Relaxed structures from a DFT study of N on O's site next to a vacancy of Mg in MgO (Fm-3m)

They can include metastable forms and reference structures, such as a clean host or a free molecule. Learned potentials proposed many of the starting structures, and made any amorphous part.

A periodic cell (Mg79NO79, charge -2, net moment 1 μB), relaxed in DD-r2SCAN (33.3% exact exchange):
159
Lattice="4.1658 8.3316 -8.3316 8.3316 8.3316 4.1658 8.3316 -8.3316 4.1658" pbc="T T T"
Mg 4.161 6.249 -6.248
O 6.248 6.238 -6.248
Mg 6.248 8.317 -6.248
Mg 8.266 10.481 -6.248
Mg 12.506 0.01 -4.155
O 8.326 2.08 -4.166
Mg 10.424 2.089 -4.155
Mg 4.167 4.163 -4.166
O 6.252 4.163 -4.169
Mg 8.33 4.163 -4.167
O 10.391 4.162 -4.181
O 4.169 6.245 -4.168
Mg 6.249 6.249 -4.161
O 8.328 6.245 -4.169
Mg 10.416 6.239 -4.165
O 6.248 8.313 -4.153
Mg 8.321 8.342 -4.176
O 10.411 8.332 -4.166
Mg 12.502 8.313 -4.16
O 8.332 10.414 -4.164
Mg 10.404 10.421 -4.176
Mg 12.497 12.494 -4.163
O 12.5 14.577 -4.162
Mg 12.563 4.171 -4.1
O 10.437 12.494 -4.149
O 8.329 -0.003 -2.079
Mg 10.421 0.007 -2.085
O 12.485 -0.018 -2.082
O 14.58 1.947 -2.082
O 2.084 2.067 -2.103
Mg 4.155 2.089 -2.072
O 6.247 2.08 -2.08
Mg 8.328 2.074 -2.082
O 10.393 2.067 -2.084
Mg 12.562 2.149 -2.083
O 4.181 4.162 -2.106
Mg 6.239 4.163 -2.07
O 8.323 4.163 -2.087
Mg 10.391 4.16 -2.084
O 12.349 4.162 -2.083
O 6.255 6.248 -2.087
Mg 12.511 6.184 -2.083
Mg 16.648 6.184 -2.082
Mg 8.328 6.253 -2.084
O 10.39 6.261 -2.085
N 14.58 6.286 -2.082
O 8.329 8.334 -2.084
Mg 10.415 8.325 -2.087
O 12.489 8.346 -2.083
Mg 14.58 8.367 -2.082
Mg 8.32 10.423 -2.093
O 10.412 10.411 -2.083
Mg 12.489 10.412 -2.085
O 14.58 10.422 -2.082
Mg 10.402 12.495 -2.092
O 12.5 12.494 -2.079
Mg 14.58 12.496 -2.082
Mg 14.579 2.149 -0.064
Mg 12.562 4.171 -0.066
Mg 16.596 4.171 -0.065
Mg 6.246 -2.079 0.003
O 8.331 -2.081 0.001
Mg 10.416 -2.079 -0.002
O 2.082 -0.018 -0.011
Mg 4.155 0.01 0.01
O 6.247 0.003 0.002
Mg 8.331 0 0.001
O 10.415 0.003 -0.001
Mg 12.507 0.01 -0.009
O 4.166 2.082 0
Mg 6.237 2.091 0.012
O 8.331 2.078 0.001
Mg 10.425 2.091 -0.011
O 12.496 2.082 0.001
O 6.271 4.163 -0.011
Mg 8.331 4.162 0.001
O 10.391 4.163 0.012
Mg 6.245 6.238 0.003
Mg 10.417 6.238 -0.002
O 12.469 6.248 0.028
Mg 14.579 6.184 -0.014
O 16.69 6.248 0.029
Mg 18.743 6.239 0.001
O 8.331 6.251 0.001
Mg 8.331 8.331 0.001
O 10.411 8.328 -0.001
Mg 12.502 8.313 -0.005
O 14.579 8.346 0.008
Mg 16.657 8.313 -0.005
O 18.749 8.332 0.001
Mg 10.413 10.406 -0.003
O 12.498 10.412 -0.004
Mg 14.577 10.412 0.009
O 10.418 12.495 -0.008
Mg 2.083 2.149 0.066
Mg 4.1 4.171 0.067
O 14.579 4.162 0.148
Mg 6.26 -4.168 2.093
O 8.319 -4.169 2.061
Mg 10.416 -4.172 2.061
Mg 4.169 -2.083 2.083
O 6.244 -2.084 2.076
Mg 8.334 -2.093 2.087
O 10.416 -2.07 2.06
Mg 12.497 -2.092 2.086
O 4.177 -0.018 2.083
Mg 6.241 0.007 2.086
O 8.333 -0.003 2.081
Mg 10.418 -0.006 2.084
O 12.497 0 2.08
Mg 14.577 0.007 2.076
O 6.269 2.067 2.085
Mg 8.334 2.074 2.083
O 10.415 2.08 2.081
Mg 12.507 2.089 2.074
O 14.578 2.067 2.104
O 4.313 4.162 2.084
Mg 6.271 4.16 2.086
O 8.339 4.163 2.088
Mg 10.423 4.163 2.072
O 12.481 4.162 2.107
Mg 14.578 4.16 2.106
O 16.674 4.163 2.106
O 10.407 6.248 2.088
Mg 12.497 6.239 2.081
Mg 16.66 6.238 2.08
O 18.75 6.248 2.091
O 6.272 6.261 2.086
Mg 8.333 6.253 2.086
O 14.577 6.261 2.107
O 8.332 8.334 2.085
Mg 10.416 8.339 2.091
O 12.496 8.332 2.087
Mg 14.575 8.325 2.083
O 10.415 -4.169 4.019
O 8.303 -2.083 4.138
O 12.525 -2.083 4.139
O 8.33 -6.249 4.165
Mg 10.415 -2.147 4.181
O 10.415 0.014 4.158
Mg 12.492 -0.018 4.172
O 14.582 -0.003 4.168
O 8.335 2.08 4.167
Mg 10.416 2.081 4.158
O 12.496 2.08 4.171
Mg 14.58 2.074 4.169
O 16.663 2.078 4.166
O 10.41 4.163 4.17
Mg 12.495 4.163 4.167
O 14.575 4.163 4.175
Mg 16.663 4.162 4.166
Mg 10.413 6.249 4.162
O 12.493 6.245 4.17
O 12.493 4.163 6.246
O 12.505 0.014 6.25
Mg 14.579 -0.006 6.254
Mg 12.505 2.081 6.252
O 14.582 2.08 6.25
Mg 16.674 2.091 6.26

A periodic cell (Mg79NO79, charge +1, net moment 2 μB), relaxed in r2SCAN:
159
Lattice="4.2038 8.4076 -8.4076 8.4076 8.4076 4.2038 8.4076 -8.4076 4.2038" pbc="T T T"
O 6.304 6.314 -6.338
Mg 8.419 6.302 -6.285
Mg 8.387 10.507 -6.313
Mg 4.202 6.363 -6.192
Mg 6.229 8.396 -6.16
Mg 10.575 2.037 -4.205
O 8.383 2.114 -4.204
O 2.114 4.204 -4.206
Mg 4.199 4.201 -4.184
O 6.294 4.205 -4.203
Mg 8.419 4.185 -4.203
O 10.497 4.216 -4.21
Mg 12.587 4.238 -4.204
O 4.21 6.287 -4.162
Mg 6.31 6.291 -4.164
O 8.397 6.309 -4.212
Mg 10.505 6.301 -4.206
O 6.32 8.404 -4.158
Mg 8.402 8.409 -4.192
O 10.492 8.409 -4.22
O 8.405 10.517 -4.219
Mg 10.494 10.5 -4.211
O 10.56 12.669 -4.209
Mg 10.565 0.01 -2.158
Mg 12.603 2.045 -2.156
Mg 6.33 0.004 -2.108
O 8.398 0.001 -2.091
O 2.092 2.052 -2.055
Mg 4.181 2.094 -2.088
O 6.286 2.093 -2.085
Mg 8.423 2.095 -2.114
O 10.516 2.1 -2.103
O 14.704 2.053 -2.145
O 4.194 4.188 -2.083
Mg 6.303 4.196 -2.095
O 8.404 4.195 -2.106
Mg 10.519 4.188 -2.119
O 12.615 4.218 -2.09
Mg 14.697 4.227 -2.091
O 16.812 4.202 -2.101
O 6.306 6.296 -2.093
Mg 8.41 6.294 -2.113
O 10.509 6.304 -2.116
Mg 12.609 6.306 -2.106
O 14.706 6.315 -2.096
Mg 16.805 6.324 -2.104
O 8.413 8.412 -2.118
Mg 10.51 8.406 -2.121
O 12.608 8.408 -2.109
Mg 14.711 8.408 -2.102
O 16.797 8.408 -2.109
Mg 8.408 10.526 -2.11
O 10.517 10.525 -2.123
Mg 12.607 10.493 -2.094
O 14.698 10.511 -2.1
Mg 16.827 10.495 -2.086
Mg 10.516 12.634 -2.112
Mg 14.713 12.589 -2.076
O 12.621 12.657 -2.145
O 12.618 -0.009 -1.919
Mg 8.39 8.426 -0.066
Mg 6.343 -2.119 0.003
O 8.419 -2.104 -0.008
Mg 10.507 -2.089 0.011
Mg 4.386 0.007 0.004
O 6.347 0.005 0.007
Mg 8.435 0.003 -0.01
O 10.5 0 0.021
O 4.143 2.051 0.007
Mg 6.331 2.12 0.003
O 8.413 2.117 0.008
Mg 10.522 2.094 -0.011
O 12.616 2.118 0.025
Mg 14.698 2.112 0.016
Mg 2.028 2.27 0.003
Mg 4.206 4.223 0.009
O 6.302 4.199 0.013
Mg 8.413 4.202 -0.017
O 10.507 4.208 0.004
Mg 12.609 4.194 -0.009
O 14.709 4.2 -0.003
Mg 16.807 4.214 -0.005
Mg 6.303 6.318 -0.005
O 8.416 6.287 -0.037
Mg 10.517 6.292 -0.042
O 12.604 6.313 0.009
Mg 14.705 6.308 0
O 16.781 6.297 -0.001
Mg 18.818 6.396 -0.002
O 10.526 8.405 -0.048
Mg 12.607 8.408 -0.015
O 14.686 8.413 0.015
Mg 16.79 8.431 -0.001
O 18.787 8.403 -0.001
Mg 10.496 10.52 -0.019
O 12.596 10.511 0.005
Mg 14.707 10.512 0.009
Mg 12.588 0.019 0.069
O 8.415 8.399 1.921
O 4.139 -0.008 2.047
Mg 8.406 6.363 1.991
Mg 10.434 8.396 1.958
Mg 6.322 -4.217 2.114
O 8.416 -4.189 2.089
Mg 10.497 -4.183 2.098
O 6.301 -2.092 2.094
Mg 8.413 -2.101 2.1
O 10.512 -2.097 2.107
Mg 12.609 -2.104 2.121
Mg 6.333 -0.002 2.113
O 8.407 0 2.104
Mg 10.507 0 2.111
O 12.608 0.003 2.121
Mg 14.709 0.003 2.114
O 6.301 2.104 2.1
Mg 8.415 2.085 2.089
O 10.505 2.106 2.11
Mg 12.615 2.106 2.111
O 14.717 2.112 2.106
Mg 6.309 4.223 2.109
O 8.417 4.249 2.145
Mg 10.511 4.184 2.079
O 12.605 4.217 2.121
Mg 14.719 4.206 2.101
O 16.825 4.218 2.089
O 6.336 6.312 2.127
O 10.508 6.315 2.138
Mg 12.62 6.307 2.086
O 14.704 6.315 2.11
Mg 16.815 6.319 2.103
O 18.951 6.313 2.076
O 12.543 8.399 2.165
O 8.431 -6.177 4.205
O 10.525 -4.152 4.21
O 8.402 -2.09 4.201
Mg 10.51 -2.086 4.208
O 12.621 -2.1 4.215
Mg 8.409 -0.011 4.203
O 10.508 0 4.205
Mg 12.625 0.002 4.218
O 14.707 -0.002 4.189
O 8.401 2.072 4.199
Mg 10.526 2.07 4.208
O 12.615 2.102 4.21
Mg 14.733 2.09 4.215
O 16.828 2.119 4.181
Mg 8.406 4.058 4.203
O 10.49 4.174 4.206
Mg 12.66 4.153 4.211
O 14.718 4.208 4.205
Mg 16.823 4.196 4.208
Mg 10.669 6.111 4.206
O 12.616 6.341 4.207
O 8.592 6.693 4.205
N 9.31 7.794 4.205
O 14.719 2.101 6.306
O 12.604 4.209 6.292
Mg 14.768 0.009 6.36
Mg 16.809 2.045 6.362

A periodic cell (Mg79NO79, charge -1, net moment 2 μB), relaxed in r2SCAN:
159
Lattice="4.2038 8.4076 -8.4076 8.4076 8.4076 4.2038 8.4076 -8.4076 4.2038" pbc="T T T"
Mg 4.218 8.419 -8.396
Mg 4.205 6.309 -6.303
O 6.305 6.297 -6.305
Mg 6.305 8.396 -6.305
Mg 8.339 10.575 -6.302
O 8.399 2.096 -4.206
Mg 10.519 2.108 -4.193
Mg 4.206 4.203 -4.204
O 6.306 4.203 -4.203
Mg 8.402 4.203 -4.205
O 10.484 4.202 -4.22
Mg 12.663 4.199 -4.153
O 4.205 6.304 -4.204
Mg 6.302 6.309 -4.199
O 8.398 6.304 -4.204
Mg 10.493 6.298 -4.219
O 6.302 8.391 -4.188
Mg 8.392 8.419 -4.214
O 10.506 8.408 -4.202
O 8.408 10.511 -4.2
Mg 10.499 10.516 -4.213
O 10.534 12.609 -4.186
Mg 6.303 0.001 -2.09
O 8.405 -0.001 -2.099
Mg 10.522 0.013 -2.101
O 12.6 -0.015 -2.102
O 14.713 1.971 -2.101
O 2.105 2.089 -2.121
Mg 4.193 2.11 -2.09
O 6.302 2.097 -2.102
Mg 8.404 2.097 -2.098
O 10.492 2.093 -2.104
Mg 12.68 2.167 -2.105
O 4.214 4.207 -2.116
Mg 6.291 4.203 -2.086
O 8.395 4.203 -2.105
Mg 10.479 4.192 -2.107
O 12.471 4.218 -2.112
Mg 12.534 6.244 -2.144
Mg 16.892 6.244 -2.059
O 6.296 6.306 -2.09
Mg 8.396 6.311 -2.103
O 10.476 6.32 -2.109
N 14.713 6.276 -2.101
O 8.401 8.41 -2.1
Mg 10.497 8.406 -2.108
O 12.627 8.39 -2.108
O 16.799 8.39 -2.094
Mg 14.713 8.501 -2.101
Mg 8.395 10.515 -2.11
O 10.513 10.499 -2.102
Mg 12.601 10.517 -2.105
O 14.713 10.524 -2.101
Mg 10.502 12.608 -2.107
O 12.616 12.609 -2.098
Mg 14.713 12.618 -2.101
Mg 14.714 2.166 -0.066
Mg 12.685 4.209 -0.074
Mg 6.301 -2.096 0.007
O 8.407 -2.099 0.001
Mg 10.513 -2.096 -0.005
O 2.104 -0.016 -0.015
Mg 4.192 0.012 0.013
O 6.303 0.007 0.003
Mg 8.407 0.006 0.001
O 10.511 0.007 -0.002
Mg 12.622 0.013 -0.011
O 4.201 2.108 0.003
Mg 6.292 2.114 0.014
O 8.407 2.102 0.001
Mg 10.523 2.114 -0.013
O 12.613 2.108 -0.001
O 6.318 4.209 -0.005
Mg 8.407 4.203 0.001
O 10.496 4.209 0.007
Mg 16.762 4.199 -0.049
Mg 6.307 6.296 0.007
O 8.407 6.308 0.001
Mg 10.507 6.296 -0.006
O 12.64 6.307 -0.029
O 16.844 6.307 0.029
Mg 18.933 6.298 0.016
Mg 8.407 8.406 0.001
O 10.517 8.397 -0.008
Mg 12.62 8.393 -0.006
O 14.718 8.393 -0.014
Mg 16.82 8.398 0.007
O 18.92 8.408 -0.001
Mg 10.51 10.499 -0.003
O 12.618 10.501 -0.008
Mg 14.711 10.518 0.013
O 10.515 12.606 -0.008
Mg 2.1 2.166 0.067
Mg 4.129 4.209 0.075
O 14.722 4.216 0.143
Mg 14.754 6.243 0.074
Mg 6.312 -4.207 2.109
O 8.393 -4.207 2.08
Mg 10.509 -4.218 2.072
Mg 4.202 -2.099 2.1
O 6.298 -2.101 2.095
Mg 8.394 -2.111 2.09
O 10.505 -2.087 2.072
Mg 12.607 -2.11 2.099
O 4.214 -0.015 2.104
Mg 6.292 0.013 2.103
O 8.41 -0.001 2.101
Mg 10.511 0.001 2.091
O 12.604 -0.004 2.108
Mg 14.707 0.009 2.096
O 6.322 2.093 2.106
Mg 8.411 2.097 2.099
O 10.512 2.097 2.103
Mg 12.622 2.11 2.091
O 14.709 2.089 2.122
O 4.344 4.218 2.114
Mg 6.336 4.192 2.108
O 8.42 4.203 2.106
Mg 10.523 4.203 2.087
O 12.601 4.207 2.118
Mg 14.713 4.19 2.133
O 16.829 4.2 2.125
O 6.338 6.32 2.111
Mg 8.419 6.311 2.105
O 10.518 6.306 2.091
Mg 12.615 6.297 2.107
O 14.717 6.321 2.133
Mg 16.828 6.297 2.115
O 18.924 6.306 2.11
O 8.413 8.41 2.101
Mg 10.515 8.416 2.109
O 12.617 8.403 2.097
O 10.5 -4.191 4.063
Mg 10.468 -2.164 4.131
O 8.407 -6.304 4.201
O 8.378 -2.101 4.176
O 12.582 -2.101 4.235
Mg 8.402 -0.01 4.198
O 10.504 -0.015 4.219
Mg 12.602 -0.015 4.212
O 14.705 -0.01 4.213
O 8.416 2.096 4.208
Mg 10.511 2.11 4.192
O 12.604 2.093 4.213
Mg 14.712 2.091 4.208
O 16.815 2.093 4.204
Mg 8.412 4.203 4.206
O 10.508 4.203 4.205
Mg 12.609 4.203 4.205
O 14.707 4.199 4.213
Mg 16.815 4.197 4.204
O 8.417 6.304 4.206
Mg 10.512 6.309 4.2
O 12.609 6.304 4.206
Mg 14.725 -0.002 6.314
Mg 12.621 2.109 6.31
O 14.709 2.092 6.307
Mg 16.827 2.107 6.315
O 12.606 4.202 6.303

A periodic cell (Mg79NO79, charge -2, net moment 1 μB), relaxed in r2SCAN:
159
Lattice="4.2038 8.4076 -8.4076 8.4076 8.4076 4.2038 8.4076 -8.4076 4.2038" pbc="T T T"
Mg 4.199 6.306 -6.305
O 6.305 6.294 -6.305
Mg 6.305 8.393 -6.305
Mg 8.341 10.576 -6.305
Mg 12.62 0.01 -4.193
O 8.402 2.099 -4.204
Mg 10.519 2.108 -4.193
Mg 4.205 4.201 -4.204
O 6.309 4.201 -4.207
Mg 8.407 4.201 -4.205
O 10.486 4.2 -4.22
O 4.207 6.302 -4.206
Mg 6.306 6.306 -4.199
O 8.404 6.302 -4.207
Mg 10.512 6.296 -4.203
O 6.305 8.389 -4.191
Mg 8.397 8.418 -4.214
O 10.506 8.408 -4.204
Mg 12.616 8.389 -4.198
O 8.407 10.509 -4.203
Mg 10.499 10.516 -4.214
O 10.532 12.608 -4.187
Mg 12.611 12.608 -4.201
O 12.614 14.71 -4.2
Mg 12.678 4.21 -4.137
O 8.405 -0.003 -2.099
Mg 10.517 0.007 -2.104
O 12.599 -0.019 -2.101
O 14.713 1.964 -2.101
O 2.103 2.086 -2.122
Mg 4.193 2.108 -2.091
O 6.304 2.099 -2.099
Mg 8.404 2.093 -2.101
O 10.488 2.086 -2.103
Mg 12.677 2.169 -2.102
O 4.22 4.2 -2.125
Mg 6.296 4.202 -2.089
O 8.399 4.201 -2.106
Mg 10.487 4.199 -2.103
O 12.463 4.2 -2.102
Mg 12.631 6.24 -2.102
Mg 16.794 6.24 -2.101
O 6.312 6.304 -2.106
Mg 8.405 6.31 -2.103
O 10.485 6.319 -2.104
N 14.713 6.345 -2.101
O 8.405 8.41 -2.103
Mg 10.51 8.4 -2.106
O 12.603 8.422 -2.102
Mg 14.713 8.442 -2.101
Mg 8.395 10.518 -2.112
O 10.506 10.506 -2.102
Mg 12.603 10.508 -2.104
O 14.713 10.517 -2.101
Mg 10.497 12.609 -2.111
O 12.615 12.608 -2.098
Mg 14.713 12.61 -2.101
Mg 14.712 2.169 -0.066
Mg 12.677 4.21 -0.067
Mg 16.747 4.21 -0.066
Mg 6.303 -2.098 0.003
O 8.407 -2.1 0.001
Mg 10.511 -2.098 -0.002
O 2.101 -0.019 -0.011
Mg 4.193 0.01 0.01
O 6.304 0.003 0.002
Mg 8.407 0 0.001
O 10.51 0.003 -0.001
Mg 12.621 0.01 -0.009
O 4.204 2.102 0
Mg 6.294 2.11 0.012
O 8.407 2.097 0.001
Mg 10.52 2.11 -0.011
O 12.61 2.102 0.001
O 6.328 4.2 -0.011
Mg 8.407 4.2 0.001
O 10.486 4.2 0.012
Mg 14.712 6.24 -0.02
Mg 6.301 6.295 0.004
O 8.407 6.308 0.001
Mg 10.513 6.295 -0.003
O 12.582 6.305 0.028
O 16.842 6.305 0.029
Mg 18.913 6.296 0
Mg 8.407 8.407 0.001
O 10.506 8.404 -0.001
Mg 12.616 8.389 -0.005
O 14.712 8.422 0.009
Mg 16.809 8.389 -0.005
O 18.92 8.408 0.001
Mg 10.508 10.501 -0.002
O 12.612 10.507 -0.004
Mg 14.71 10.508 0.009
O 10.514 12.609 -0.007
Mg 2.102 2.169 0.067
Mg 4.137 4.21 0.068
O 14.712 4.2 0.148
Mg 6.317 -4.206 2.112
O 8.395 -4.207 2.08
Mg 10.511 -4.209 2.08
Mg 4.207 -2.102 2.102
O 6.301 -2.103 2.095
Mg 8.41 -2.113 2.106
O 10.511 -2.089 2.079
Mg 12.61 -2.112 2.106
O 4.215 -0.019 2.102
Mg 6.297 0.007 2.105
O 8.409 -0.003 2.1
Mg 10.513 -0.007 2.103
O 12.611 0.001 2.099
Mg 14.71 0.007 2.095
O 6.326 2.086 2.104
Mg 8.41 2.093 2.102
O 10.51 2.099 2.1
Mg 12.621 2.108 2.092
O 14.711 2.086 2.123
O 4.351 4.2 2.103
Mg 6.327 4.198 2.105
O 8.415 4.201 2.107
Mg 10.518 4.202 2.09
O 12.594 4.2 2.126
Mg 14.711 4.198 2.124
O 16.826 4.2 2.125
O 6.329 6.319 2.105
Mg 8.409 6.31 2.105
O 10.501 6.304 2.107
Mg 12.611 6.296 2.099
O 14.71 6.319 2.126
Mg 16.811 6.295 2.099
O 18.921 6.304 2.11
O 8.409 8.41 2.104
Mg 10.511 8.415 2.11
O 12.61 8.408 2.106
Mg 14.708 8.4 2.102
O 10.51 -4.207 4.057
O 8.407 -6.306 4.204
Mg 10.51 -2.167 4.225
O 8.379 -2.103 4.176
O 12.639 -2.103 4.177
O 10.51 0.015 4.196
Mg 12.606 -0.018 4.21
O 14.715 -0.003 4.206
O 8.411 2.099 4.205
Mg 10.511 2.1 4.196
O 12.61 2.099 4.209
Mg 14.713 2.093 4.207
O 16.815 2.097 4.204
O 10.505 4.201 4.208
Mg 12.609 4.201 4.205
O 14.708 4.201 4.212
Mg 16.815 4.2 4.204
Mg 10.508 6.306 4.2
O 12.607 6.302 4.207
O 12.619 0.015 6.307
Mg 14.712 -0.007 6.311
Mg 12.619 2.1 6.309
O 14.715 2.099 6.307
Mg 16.826 2.11 6.317
O 12.607 4.201 6.303
